Relaxed point defects in Zn2SiO4 (Pnma)

Each is one defect in a periodic cell, named by the atoms that it adds and removes. Nearby atoms may have rearranged, and its site needn't be the most stable one. Unless it was free, the lattice is the bulk crystal's, which may come from another functional.

Sb in place of one Si atom (O64SbSi15Zn32, charge +1), loosely relaxed in r2SCAN:
112
Lattice="0 -6.6572 -10.1281 0 6.6572 -10.1281 10.2786 -6.6572 0" pbc="T T T"
Si 9.321 -4.993 -18.582
Zn 6.727 -3.347 -18.579
O 1.088 -1.681 -18.48
O 9.141 -4.994 -16.962
Zn 3.534 -3.332 -16.883
Si 0.908 -1.682 -16.857
O 6.811 -3.004 -16.654
Zn 3.496 -0.064 -16.734
O 4.516 -1.683 -16.494
O 9.628 -8.337 -16.393
O 1.661 -3.012 -16.287
O 1.622 -0.341 -16.248
Zn 8.675 -6.662 -16.046
O 4.039 -4.992 -15.997
Zn 8.676 -3.324 -16.047
Si 6.08 -1.682 -16.038
Si 4.201 -4.993 -14.375
Zn 1.567 -3.344 -14.368
O 6.265 -1.678 -14.417
Zn 1.566 -0.002 -14.313
O 8.6 -6.332 -14.118
O 8.6 -3.655 -14.119
O 0.614 1.664 -13.984
O 5.749 -4.993 -13.875
O 3.451 -6.333 -13.813
O 3.451 -3.654 -13.813
O 3.454 0.325 -13.749
Zn 6.734 -6.64 -13.509
Si 9.328 -4.993 -13.532
Zn 6.734 -3.346 -13.509
Zn 6.725 0.002 -13.519
O 1.135 -1.684 -13.419
Zn 3.491 -6.749 -11.934
O 9.141 -4.993 -11.91
Zn 3.491 -3.238 -11.933
Si 0.931 -1.669 -11.8
Zn 3.537 0.005 -11.809
O 6.808 -9.649 -11.591
O 6.802 -6.969 -11.571
O 6.802 -3.018 -11.571
O 6.808 -0.337 -11.591
O 4.514 -8.323 -11.449
O 4.514 -1.663 -11.449
O 9.651 -8.333 -11.337
O 9.651 -1.653 -11.338
O 1.669 -6.979 -11.202
O 1.67 -3.007 -11.201
O 1.671 -0.339 -11.209
O 1.671 3.668 -11.209
O 4.04 -4.994 -11.139
Zn 8.663 -9.985 -10.983
Si 6.081 -8.318 -10.995
Zn 8.692 -6.661 -11.008
Zn 8.692 -3.325 -11.008
Si 6.082 -1.669 -10.995
Zn 8.663 -0.001 -10.983
O 4.003 1.664 -10.898
O 6.275 -8.321 -9.368
O 6.275 -1.665 -9.369
Zn 1.475 -6.695 -9.281
Sb 4.295 -4.993 -9.279
Zn 1.476 -3.292 -9.28
Zn 1.619 -0.003 -9.279
Si 4.201 1.665 -9.275
Zn 1.619 3.332 -9.279
O 8.604 -10.31 -9.05
O 8.718 -6.34 -9.073
O 8.717 -3.647 -9.073
O 8.604 0.324 -9.05
O 0.614 -4.993 -8.917
O 0.696 1.664 -8.88
O 6.086 -4.993 -8.756
O 5.767 1.664 -8.828
O 3.483 0.321 -8.684
O 3.483 3.008 -8.685
O 3.393 -6.495 -8.602
O 3.394 -3.492 -8.603
Si 9.41 -4.993 -8.454
Zn 6.727 0.018 -8.451
Zn 6.95 -6.783 -8.398
Zn 6.948 -3.204 -8.398
O 1.089 -1.648 -8.352
O 9.144 -4.993 -6.841
Zn 3.534 0.004 -6.754
Si 0.908 -1.646 -6.728
Zn 3.496 -3.266 -6.606
O 6.817 -6.995 -6.485
O 6.816 -2.99 -6.486
O 6.811 -0.324 -6.526
O 4.516 -1.646 -6.366
O 9.628 -8.306 -6.265
O 1.661 -0.315 -6.159
O 1.623 -2.986 -6.119
Zn 8.686 -6.641 -5.883
Zn 8.686 -3.345 -5.884
Si 6.08 -1.646 -5.91
O 3.995 -4.993 -5.836
O 6.264 -1.651 -4.289
Si 4.187 -4.993 -4.201
Zn 1.566 -3.327 -4.184
Zn 1.567 0.016 -4.24
O 8.597 -6.329 -3.964
O 8.596 -3.658 -3.965
O 0.607 1.664 -3.852
O 5.748 -4.993 -3.744
O 3.453 -3.654 -3.62
Si 9.328 -4.993 -3.375
Zn 6.724 -3.331 -3.391
O 1.135 -1.644 -3.291
O 9.153 -4.993 -1.753
Zn 3.537 -3.334 -1.68
Si 0.931 -1.659 -1.672

Sb in place of one Si atom (O64SbSi15Zn32, charge -1), loosely relaxed in r2SCAN:
112
Lattice="0 -6.6572 -10.1281 0 6.6572 -10.1281 10.2786 -6.6572 0" pbc="T T T"
Si 9.361 -4.996 -18.622
Zn 6.737 -3.333 -18.576
O 1.143 -1.632 -18.518
O 9.188 -4.999 -16.993
Zn 3.557 -3.298 -16.867
Si 0.987 -1.625 -16.896
O 6.802 -3.09 -16.62
O 4.571 -1.66 -16.52
O 9.71 -8.283 -16.396
O 1.678 -2.985 -16.298
O 1.754 -0.316 -16.301
Zn 8.694 -6.651 -16.066
Zn 8.693 -3.349 -16.064
O 4.037 -4.997 -16.012
Si 6.115 -1.735 -16.011
Si 4.161 -4.997 -14.382
Zn 1.542 -3.308 -14.365
O 6.237 -1.72 -14.382
Zn 1.64 0.023 -14.388
O 8.596 -6.324 -14.131
O 8.59 -3.669 -14.129
O 0.619 1.665 -14.015
O 3.423 -6.357 -13.855
O 3.428 -3.635 -13.854
O 5.703 -4.999 -13.848
O 3.473 0.326 -13.685
Zn 6.733 -6.621 -13.503
Si 9.34 -4.995 -13.539
Zn 6.729 -3.376 -13.493
O 1.083 -1.614 -13.464
Zn 6.729 -0.026 -13.519
Zn 3.399 -6.72 -11.924
O 9.136 -4.998 -11.917
Zn 3.416 -3.268 -11.92
Si 0.861 -1.588 -11.84
Zn 3.511 -0.01 -11.763
Si 0.861 4.907 -11.839
O 6.786 -9.627 -11.578
O 6.782 -6.961 -11.579
O 6.769 -3.045 -11.565
O 6.794 -0.374 -11.583
O 4.484 -8.298 -11.428
O 9.571 -8.268 -11.404
O 4.486 -1.686 -11.428
O 9.569 -1.733 -11.407
O 1.571 -2.911 -11.252
O 1.606 -0.264 -11.229
O 1.609 3.586 -11.227
O 3.274 -4.993 -11.123
Zn 8.668 -9.96 -10.99
Si 6.056 -8.293 -10.971
Zn 8.632 -6.628 -10.959
Zn 8.628 -3.371 -10.956
Si 6.055 -1.699 -10.969
Zn 8.672 -0.039 -10.99
O 4.004 1.662 -10.874
Sb 4.641 -5.029 -9.601
Zn 1.706 -6.606 -9.35
Zn 1.735 -3.409 -9.369
O 6.303 -8.293 -9.348
O 6.303 -1.695 -9.348
Zn 1.594 -0.031 -9.271
Si 4.193 1.66 -9.251
Zn 1.593 3.341 -9.27
O 8.599 -10.321 -9.066
O 8.601 0.327 -9.067
O 8.658 -6.338 -9.028
O 0.633 -4.996 -8.972
O 8.654 -3.663 -9.026
O 0.662 1.656 -8.898
O 5.759 1.661 -8.803
O 3.536 -6.421 -8.72
O 3.572 -3.585 -8.748
O 3.467 0.317 -8.674
O 3.467 3.003 -8.672
Si 9.382 -5 -8.429
O 1.163 -1.723 -8.398
Zn 6.738 0 -8.446
Zn 6.819 -6.671 -8.311
Zn 6.806 -3.324 -8.322
O 5.921 -4.997 -7.98
Zn 3.645 -6.608 -6.81
O 9.209 -5.002 -6.801
Zn 3.661 -3.393 -6.838
Si 0.998 -1.724 -6.776
Zn 3.557 -0.039 -6.739
O 6.801 -0.247 -6.491
O 6.962 -7.119 -6.417
O 6.957 -2.877 -6.427
O 4.57 -1.678 -6.399
O 9.72 -8.382 -6.276
O 1.772 -3.027 -6.177
O 1.678 -0.358 -6.178
Zn 8.796 -6.695 -5.88
Zn 8.782 -3.313 -5.883
Si 6.113 -1.605 -5.887
O 3.973 -4.995 -5.758
Zn 1.648 -3.354 -4.262
O 6.236 -1.619 -4.258
Si 4.203 -4.995 -4.153
Zn 1.541 -0.028 -4.248
O 8.612 -6.344 -3.958
O 8.607 -3.657 -3.96
O 0.604 1.66 -3.867
O 5.773 -4.997 -3.706
O 3.478 -3.658 -3.554
Si 9.328 -4.999 -3.37
Zn 6.728 -3.309 -3.389
O 1.087 -1.718 -3.335
O 9.126 -4.999 -1.751
Zn 3.516 -3.319 -1.632
O 1.563 -0.425 -1.114

Sb in place of one Si atom (O64SbSi15Zn32, atomic moments summing to 0.7 μB), loosely relaxed in r2SCAN:
112
Lattice="0 -6.6572 -10.1281 0 6.6572 -10.1281 10.2786 -6.6572 0" pbc="T T T"
Si 9.341 -4.999 -18.598
Zn 6.73 -3.351 -18.567
O 1.112 -1.647 -18.507
O 9.17 -4.999 -16.972
Zn 3.546 -3.311 -16.877
Si 0.946 -1.649 -16.884
O 6.802 -3.055 -16.627
O 4.542 -1.667 -16.508
O 9.67 -8.306 -16.394
O 1.663 -3.001 -16.311
O 1.692 -0.331 -16.275
Zn 8.681 -6.657 -16.048
O 4.05 -4.999 -16.029
Zn 8.682 -3.341 -16.049
Si 6.093 -1.715 -16.014
Si 4.18 -4.999 -14.401
Zn 1.542 -3.329 -14.388
O 6.242 -1.709 -14.388
Zn 1.603 0.005 -14.35
O 8.592 -6.333 -14.114
O 8.592 -3.666 -14.116
O 0.612 1.658 -14.002
O 3.432 -6.356 -13.878
O 5.722 -5 -13.87
O 3.432 -3.642 -13.879
O 3.461 0.322 -13.717
Zn 6.727 -6.63 -13.489
Si 9.332 -4.999 -13.53
Zn 6.728 -3.37 -13.491
Zn 6.727 -0.019 -13.517
O 1.11 -1.658 -13.443
Zn 3.455 -6.774 -11.979
Zn 3.457 -3.222 -11.979
O 9.146 -4.998 -11.907
Si 0.902 -1.642 -11.82
Zn 3.522 -0.002 -11.787
O 6.815 -9.627 -11.589
O 6.816 -0.37 -11.588
O 6.785 -6.948 -11.547
O 6.783 -3.048 -11.548
O 4.507 -8.327 -11.442
O 9.619 -8.311 -11.367
O 4.507 -1.668 -11.442
O 9.618 -1.684 -11.367
O 3.699 -4.998 -11.268
O 1.633 -2.974 -11.236
O 1.641 -0.314 -11.217
O 1.642 3.634 -11.217
Zn 8.671 -9.979 -10.978
Si 6.072 -8.309 -10.978
Zn 8.677 -6.651 -10.98
Zn 8.676 -3.343 -10.982
Si 6.073 -1.688 -10.978
Zn 8.672 -0.014 -10.979
O 4.004 1.66 -10.886
Sb 4.507 -5 -9.477
O 6.29 -8.322 -9.354
O 6.29 -1.675 -9.354
Zn 1.608 -6.647 -9.315
Zn 1.607 -3.349 -9.317
Zn 1.604 -0.02 -9.271
Si 4.194 1.659 -9.263
Zn 1.604 3.339 -9.273
O 8.597 -10.32 -9.051
O 8.596 0.323 -9.051
O 8.705 -6.346 -9.048
O 0.616 -4.999 -8.955
O 8.703 -3.652 -9.049
O 0.691 1.66 -8.881
O 5.76 1.66 -8.815
O 3.463 -6.423 -8.675
O 3.461 -3.581 -8.675
O 3.474 0.314 -8.682
O 3.474 3.005 -8.682
Zn 6.907 -6.758 -8.353
Si 9.406 -4.998 -8.44
Zn 6.905 -3.24 -8.353
O 1.112 -1.692 -8.379
Zn 6.728 0.012 -8.438
O 6.06 -4.999 -8.236
O 9.176 -4.999 -6.82
Si 0.946 -1.69 -6.756
Zn 3.565 -6.663 -6.737
Zn 3.564 -3.338 -6.738
Zn 3.546 -0.028 -6.749
O 6.801 -0.286 -6.498
O 6.895 -7.068 -6.436
O 6.892 -2.93 -6.436
O 4.54 -1.674 -6.381
O 9.67 -8.348 -6.266
O 1.662 -0.338 -6.183
O 1.692 -3.009 -6.146
Zn 8.744 -6.668 -5.876
Zn 8.743 -3.328 -5.878
Si 6.09 -1.625 -5.886
O 3.998 -5 -5.8
O 6.24 -1.632 -4.26
Zn 1.543 -0.01 -4.26
Si 4.195 -4.999 -4.179
Zn 1.601 -3.344 -4.221
O 8.603 -6.338 -3.956
O 8.602 -3.66 -3.958
O 0.602 1.659 -3.866
O 5.759 -4.999 -3.714
O 3.46 -3.663 -3.59
Si 9.328 -4.998 -3.369
Zn 6.726 -3.322 -3.39
O 1.109 -1.68 -3.314
O 9.146 -4.997 -1.749
Zn 3.523 -3.335 -1.66
Si 0.901 -1.696 -1.692
O 1.631 -0.364 -1.107

Sb in place of one Si atom (O64SbSi15Zn32, charge +1), loosely relaxed in HSE06:
112
Lattice="0 -6.6572 -10.1281 0 6.6572 -10.1281 10.2786 -6.6572 0" pbc="T T T"
Si 9.323 -4.993 -18.59
Zn 6.727 -3.344 -18.586
O 1.092 -1.679 -18.47
O 9.139 -4.993 -16.974
Zn 3.533 -3.332 -16.879
Si 0.909 -1.68 -16.852
O 6.811 -2.997 -16.659
Zn 3.498 -0.061 -16.732
O 4.521 -1.681 -16.493
O 9.632 -8.338 -16.395
O 1.661 -3.006 -16.283
O 1.627 -0.347 -16.243
Zn 8.675 -6.661 -16.053
Zn 8.675 -3.325 -16.052
O 4.038 -4.993 -15.985
Si 6.081 -1.679 -16.043
Si 4.201 -4.993 -14.368
Zn 1.565 -3.341 -14.363
O 6.263 -1.677 -14.427
Zn 1.564 -0.002 -14.308
O 8.598 -6.326 -14.123
O 8.599 -3.66 -14.123
O 0.609 1.664 -13.982
O 5.747 -4.993 -13.874
O 3.448 -6.327 -13.808
O 3.449 -3.658 -13.808
O 3.45 0.33 -13.745
Zn 6.735 -6.643 -13.513
Si 9.326 -4.993 -13.537
Zn 6.736 -3.343 -13.513
Zn 6.723 0.001 -13.524
O 1.137 -1.683 -13.406
Zn 3.494 -6.748 -11.928
O 9.142 -4.993 -11.92
Zn 3.494 -3.238 -11.928
Si 0.932 -1.672 -11.791
Zn 3.537 0.005 -11.804
O 6.806 -9.644 -11.594
O 6.807 -6.972 -11.573
O 6.806 -3.014 -11.573
O 6.807 -0.341 -11.594
O 4.518 -8.323 -11.446
O 4.518 -1.663 -11.446
O 9.655 -8.333 -11.337
O 9.655 -1.653 -11.337
O 1.675 -6.983 -11.197
O 1.675 -3.003 -11.197
O 1.673 -0.345 -11.205
O 1.673 3.674 -11.205
O 4.047 -4.993 -11.117
Zn 8.662 -9.985 -10.991
Si 6.082 -8.315 -11
Zn 8.695 -6.66 -11.013
Zn 8.695 -3.326 -11.012
Si 6.083 -1.671 -11
Zn 8.662 -0.001 -10.991
O 4.003 1.665 -10.888
O 6.274 -8.318 -9.379
O 6.274 -1.669 -9.379
Zn 1.482 -6.694 -9.275
Sb 4.28 -4.994 -9.273
Zn 1.482 -3.292 -9.275
Zn 1.618 -0.004 -9.273
Si 4.202 1.664 -9.27
Zn 1.618 3.333 -9.272
O 8.603 -10.315 -9.055
O 8.712 -6.336 -9.075
O 8.712 -3.651 -9.075
O 8.603 0.33 -9.055
O 0.613 -4.993 -8.916
O 0.692 1.664 -8.876
O 6.058 -4.993 -8.768
O 5.764 1.664 -8.83
O 3.482 0.326 -8.682
O 3.483 3.003 -8.682
O 3.402 -6.487 -8.602
O 3.403 -3.498 -8.603
Si 9.407 -4.994 -8.462
Zn 6.726 0.015 -8.458
Zn 6.944 -6.777 -8.407
Zn 6.943 -3.21 -8.407
O 1.092 -1.65 -8.342
O 9.138 -4.993 -6.853
Zn 3.533 0.003 -6.751
Si 0.91 -1.649 -6.723
Zn 3.498 -3.268 -6.605
O 6.818 -6.999 -6.494
O 6.818 -2.988 -6.494
O 6.811 -0.333 -6.532
O 4.52 -1.647 -6.365
O 9.633 -8.305 -6.267
O 1.661 -0.323 -6.154
O 1.627 -2.982 -6.115
Zn 8.685 -6.642 -5.886
Zn 8.685 -3.345 -5.887
Si 6.081 -1.65 -5.916
O 3.996 -4.993 -5.825
O 6.263 -1.652 -4.299
Si 4.187 -4.993 -4.196
Zn 1.564 -3.328 -4.179
Zn 1.564 0.012 -4.234
O 8.594 -6.322 -3.967
O 8.594 -3.664 -3.967
O 0.603 1.664 -3.852
O 5.745 -4.993 -3.746
O 3.451 -3.659 -3.618
Si 9.329 -4.993 -3.378
Zn 6.723 -3.33 -3.395
O 1.137 -1.647 -3.278
O 9.152 -4.993 -1.761
Zn 3.536 -3.333 -1.676
Si 0.932 -1.657 -1.663

Sb in place of one Si atom (O64SbSi15Zn32, atomic moments summing to 0.7 μB), loosely relaxed in HSE06:
112
Lattice="0 -6.6572 -10.1281 0 6.6572 -10.1281 10.2786 -6.6572 0" pbc="T T T"
Si 9.339 -4.999 -18.605
Zn 6.73 -3.349 -18.574
O 1.118 -1.648 -18.497
O 9.168 -4.999 -16.984
Zn 3.546 -3.316 -16.871
Si 0.95 -1.65 -16.879
O 6.803 -3.051 -16.632
O 4.547 -1.67 -16.511
O 9.677 -8.307 -16.397
O 1.665 -2.998 -16.304
O 1.698 -0.337 -16.274
Zn 8.683 -6.656 -16.056
Zn 8.683 -3.341 -16.056
O 4.052 -4.999 -16.012
Si 6.094 -1.716 -16.021
Si 4.179 -4.999 -14.389
Zn 1.546 -3.33 -14.379
O 6.24 -1.708 -14.4
Zn 1.604 0.006 -14.349
O 8.59 -6.327 -14.122
O 8.59 -3.67 -14.122
O 0.607 1.658 -14.002
O 3.433 -6.351 -13.866
O 5.717 -4.999 -13.863
O 3.434 -3.646 -13.865
O 3.461 0.327 -13.712
Zn 6.727 -6.631 -13.498
Si 9.33 -4.999 -13.538
Zn 6.727 -3.367 -13.498
Zn 6.724 -0.017 -13.524
O 1.115 -1.657 -13.434
Zn 3.454 -6.768 -11.964
Zn 3.455 -3.228 -11.964
O 9.142 -4.998 -11.92
Si 0.904 -1.64 -11.816
Zn 3.524 -0.002 -11.781
Si 0.904 4.958 -11.816
O 6.81 -9.621 -11.592
O 6.782 -6.95 -11.555
O 6.782 -3.047 -11.555
O 6.81 -0.375 -11.592
O 4.51 -8.325 -11.439
O 9.623 -8.309 -11.371
O 4.51 -1.671 -11.439
O 9.623 -1.688 -11.372
O 3.691 -4.998 -11.224
O 1.632 -2.967 -11.229
O 1.644 -0.318 -11.214
O 1.644 3.636 -11.214
Zn 8.668 -9.978 -10.986
Si 6.072 -8.304 -10.982
Zn 8.674 -6.651 -10.991
Zn 8.673 -3.345 -10.992
Si 6.072 -1.692 -10.982
Zn 8.669 -0.019 -10.985
O 4.005 1.659 -10.876
Sb 4.504 -4.998 -9.459
O 6.291 -8.317 -9.363
O 6.291 -1.681 -9.363
Zn 1.61 -6.648 -9.31
Zn 1.61 -3.349 -9.31
Zn 1.605 -0.021 -9.268
Si 4.194 1.659 -9.258
Zn 1.606 3.339 -9.268
O 8.596 -10.325 -9.058
O 8.701 -6.34 -9.058
O 8.7 -3.657 -9.058
O 8.596 0.327 -9.057
O 0.613 -4.998 -8.951
O 0.682 1.659 -8.884
O 5.756 1.658 -8.817
O 3.468 -6.415 -8.673
O 3.469 -3.58 -8.672
O 3.474 0.318 -8.678
O 3.474 2.999 -8.677
Zn 6.906 -6.75 -8.359
Si 9.401 -4.998 -8.447
Zn 6.906 -3.247 -8.358
O 1.118 -1.692 -8.369
Zn 6.73 0.008 -8.446
O 6.035 -4.998 -8.237
O 9.174 -4.998 -6.831
Si 0.95 -1.69 -6.751
Zn 3.571 -6.662 -6.732
Zn 3.571 -3.335 -6.731
Zn 3.546 -0.024 -6.743
O 6.803 -0.289 -6.504
O 6.894 -7.074 -6.444
O 6.894 -2.924 -6.443
O 4.547 -1.67 -6.382
O 9.677 -8.347 -6.268
O 1.665 -0.342 -6.176
O 1.697 -3.004 -6.146
Zn 8.74 -6.668 -5.884
Zn 8.74 -3.328 -5.884
Si 6.094 -1.624 -5.893
O 3.994 -4.999 -5.789
O 6.24 -1.633 -4.271
Zn 1.546 -0.01 -4.251
Si 4.193 -4.999 -4.174
Zn 1.604 -3.347 -4.221
O 8.6 -6.333 -3.963
O 8.6 -3.664 -3.962
O 0.596 1.659 -3.864
O 5.753 -4.999 -3.721
O 3.461 -3.667 -3.585
Si 9.325 -4.999 -3.374
Zn 6.724 -3.324 -3.396
O 1.116 -1.683 -3.306
O 9.141 -4.999 -1.758
Zn 3.524 -3.337 -1.654
O 1.631 -0.372 -1.102

Sb in place of one Si atom (O64SbSi15Zn32, charge -1), loosely relaxed in HSE06:
112
Lattice="0 -6.6572 -10.1281 0 6.6572 -10.1281 10.2786 -6.6572 0" pbc="T T T"
Si 9.361 -4.996 -18.628
Zn 6.738 -3.332 -18.58
O 1.148 -1.633 -18.508
O 9.19 -4.999 -17.004
Zn 3.559 -3.301 -16.862
Si 0.99 -1.625 -16.891
O 6.807 -3.085 -16.622
O 4.573 -1.66 -16.522
O 9.717 -8.284 -16.397
O 1.682 -2.981 -16.296
O 1.756 -0.321 -16.295
Zn 8.701 -6.648 -16.07
Zn 8.698 -3.351 -16.069
O 4.041 -4.998 -15.998
Si 6.112 -1.736 -16.018
Si 4.163 -4.998 -14.373
Zn 1.547 -3.31 -14.362
O 6.236 -1.72 -14.394
Zn 1.636 0.022 -14.381
O 8.593 -6.319 -14.134
O 8.589 -3.674 -14.132
O 0.614 1.664 -14.01
O 3.426 -6.354 -13.851
O 5.703 -4.999 -13.848
O 3.43 -3.639 -13.848
O 3.47 0.329 -13.682
Zn 6.733 -6.623 -13.505
Si 9.339 -4.996 -13.543
Zn 6.729 -3.374 -13.499
O 1.087 -1.619 -13.453
Zn 6.728 -0.027 -13.523
Zn 3.405 -6.713 -11.917
O 9.133 -4.997 -11.925
Zn 3.416 -3.276 -11.913
Si 0.866 -1.589 -11.833
Zn 3.512 -0.012 -11.758
Si 0.864 4.908 -11.834
O 6.784 -9.62 -11.579
O 6.786 -6.961 -11.58
O 6.774 -3.042 -11.57
O 6.792 -0.379 -11.584
O 4.488 -8.297 -11.426
O 9.579 -8.271 -11.405
O 4.489 -1.689 -11.426
O 9.577 -1.729 -11.409
O 1.574 -2.909 -11.247
O 1.61 -0.27 -11.224
O 1.612 3.59 -11.225
O 3.291 -4.994 -11.098
Zn 8.668 -9.961 -10.994
Si 6.056 -8.287 -10.976
Zn 8.637 -6.629 -10.962
Zn 8.633 -3.368 -10.961
Si 6.055 -1.704 -10.974
Zn 8.672 -0.036 -10.994
O 4.003 1.662 -10.864
Sb 4.632 -5.021 -9.594
O 6.303 -8.293 -9.359
Zn 1.727 -3.405 -9.36
O 6.304 -1.697 -9.359
Zn 1.704 -6.607 -9.348
Zn 1.592 -0.029 -9.265
Zn 1.591 3.343 -9.267
Si 4.193 1.66 -9.246
O 8.598 -10.326 -9.069
O 8.6 0.331 -9.07
O 8.652 -6.334 -9.031
O 0.629 -4.997 -8.968
O 8.651 -3.665 -9.03
O 0.656 1.658 -8.894
O 5.757 1.661 -8.806
O 3.539 -6.404 -8.723
O 3.567 -3.601 -8.741
O 3.465 0.322 -8.671
O 3.465 2.998 -8.67
Si 9.377 -4.999 -8.437
O 1.163 -1.718 -8.385
Zn 6.74 -0.002 -8.45
Zn 6.813 -6.666 -8.318
Zn 6.806 -3.325 -8.323
O 5.905 -4.995 -7.999
Zn 3.643 -6.61 -6.812
O 9.205 -5.002 -6.814
Zn 3.656 -3.393 -6.829
Si 0.997 -1.723 -6.769
Zn 3.561 -0.038 -6.735
O 6.809 -0.251 -6.493
O 6.957 -7.126 -6.425
O 6.955 -2.869 -6.428
O 4.573 -1.68 -6.398
O 9.722 -8.378 -6.277
O 1.768 -3.023 -6.171
O 1.682 -0.362 -6.174
Zn 8.788 -6.693 -5.889
Zn 8.78 -3.313 -5.889
Si 6.112 -1.601 -5.892
O 3.967 -4.999 -5.75
Zn 1.644 -3.356 -4.257
O 6.237 -1.622 -4.268
Zn 1.544 -0.028 -4.242
Si 4.2 -4.997 -4.15
O 8.609 -6.338 -3.965
O 8.604 -3.662 -3.964
O 0.6 1.66 -3.87
O 5.766 -4.999 -3.712
O 3.475 -3.665 -3.552
Si 9.328 -4.999 -3.378
Zn 6.726 -3.312 -3.39
O 1.092 -1.718 -3.325
O 9.123 -4.998 -1.764
Zn 3.516 -3.319 -1.629
O 1.568 -0.429 -1.113

B in place of one Zn atom (BO64Si16Zn31, charge +1), loosely relaxed in r2SCAN:
112
Lattice="0 -6.6572 -10.1281 0 6.6572 -10.1281 10.2786 -6.6572 0" pbc="T T T"
Si 9.458 -5.212 -18.65
O 1.249 -1.277 -18.568
O 9.263 -5.065 -17.035
Si 0.965 -1.487 -16.918
Zn 3.612 -3.309 -16.849
O 6.862 -3 -16.745
O 9.668 -8.27 -16.551
O 4.558 -1.62 -16.614
O 1.693 -2.873 -16.437
O 1.667 -0.226 -16.189
Zn 8.648 -6.658 -16.061
Zn 8.724 -3.378 -16.13
Si 6.128 -1.662 -16.143
O 3.961 -4.987 -15.918
Zn 1.594 -3.264 -14.455
O 6.284 -1.671 -14.517
Si 4.177 -4.968 -14.296
O 8.601 -3.647 -14.188
Zn 1.59 0.067 -14.249
O 8.625 -6.309 -14.145
O 5.747 -4.979 -13.869
O 0.636 1.742 -13.928
O 3.433 -3.617 -13.755
O 3.466 0.347 -13.693
Zn 6.739 -6.642 -13.552
O 3.447 -6.282 -13.65
Zn 6.74 -3.319 -13.574
Zn 6.732 -0.009 -13.573
Si 9.332 -4.957 -13.544
O 1.153 -1.657 -13.41
O 9.102 -4.957 -11.929
Zn 3.461 -3.321 -11.822
Si 0.921 -1.671 -11.788
Zn 3.538 -0.007 -11.766
Zn 3.555 -6.686 -11.748
O 6.839 -9.679 -11.635
O 6.806 -6.992 -11.621
O 6.797 -3.015 -11.64
O 6.775 -0.359 -11.631
O 4.479 -1.696 -11.476
Si 0.984 5.041 -11.539
O 4.53 -8.328 -11.404
O 9.629 -8.305 -11.366
O 1.593 -3.039 -11.178
O 9.675 -1.645 -11.239
O 1.671 -0.361 -11.16
Zn 8.718 -10.003 -11.056
Zn 8.625 0.002 -11.054
O 1.708 3.673 -11.054
Si 6.12 -8.348 -11.023
Zn 8.673 -6.636 -11.029
Zn 8.644 -3.303 -10.989
Si 6.046 -1.699 -11.033
O 3.904 -4.985 -10.867
O 4.015 1.656 -10.858
O 1.712 -7.021 -10.675
O 6.39 -8.386 -9.41
O 6.221 -1.731 -9.407
Zn 1.505 -3.39 -9.267
B 1.686 -6.694 -9.203
Si 4.013 -5.027 -9.249
Zn 1.592 0.006 -9.233
Si 4.232 1.67 -9.241
O 8.881 -10.46 -9.142
O 8.611 -6.326 -9.091
O 8.512 -3.681 -9.071
O 8.58 0.216 -9.101
Zn 1.657 3.35 -9.143
O 0.782 -5.461 -8.966
O 0.611 1.711 -8.919
O 5.811 1.649 -8.823
O 3.088 -6.338 -8.735
O 5.55 -5.133 -8.723
O 3.328 -3.708 -8.598
O 3.464 0.359 -8.634
O 3.521 3.021 -8.646
Zn 6.921 -10.065 -8.538
Zn 6.749 -6.687 -8.507
Si 9.314 -4.98 -8.485
Zn 6.617 -3.427 -8.476
Zn 6.714 -0.067 -8.497
O 1.158 -1.703 -8.306
O 9.145 -4.975 -6.863
Zn 3.522 -6.641 -6.696
Zn 3.491 -3.31 -6.674
Si 0.94 -1.664 -6.682
Zn 3.527 0.001 -6.714
O 6.851 -6.976 -6.583
O 6.797 -3.001 -6.566
O 6.8 -0.329 -6.557
O 4.502 -1.663 -6.4
O 9.647 -8.328 -6.271
O 1.657 -0.315 -6.096
Zn 8.695 -6.65 -5.961
Zn 8.688 -3.282 -5.994
O 1.658 -2.965 -6.002
Si 6.071 -1.666 -5.961
O 3.99 -4.984 -5.797
O 6.28 -1.656 -4.34
Si 4.192 -4.98 -4.169
Zn 1.6 0.058 -4.175
O 8.605 -3.633 -4.058
O 8.609 -6.317 -4.037
Zn 1.603 -3.215 -4.047
O 0.622 1.729 -3.941
O 5.763 -4.994 -3.747
O 3.477 -3.639 -3.557
Si 9.337 -4.97 -3.471
Zn 6.74 -3.333 -3.441
O 1.311 -1.496 -3.009
O 9.169 -5.011 -1.843
Zn 3.553 -3.334 -1.623
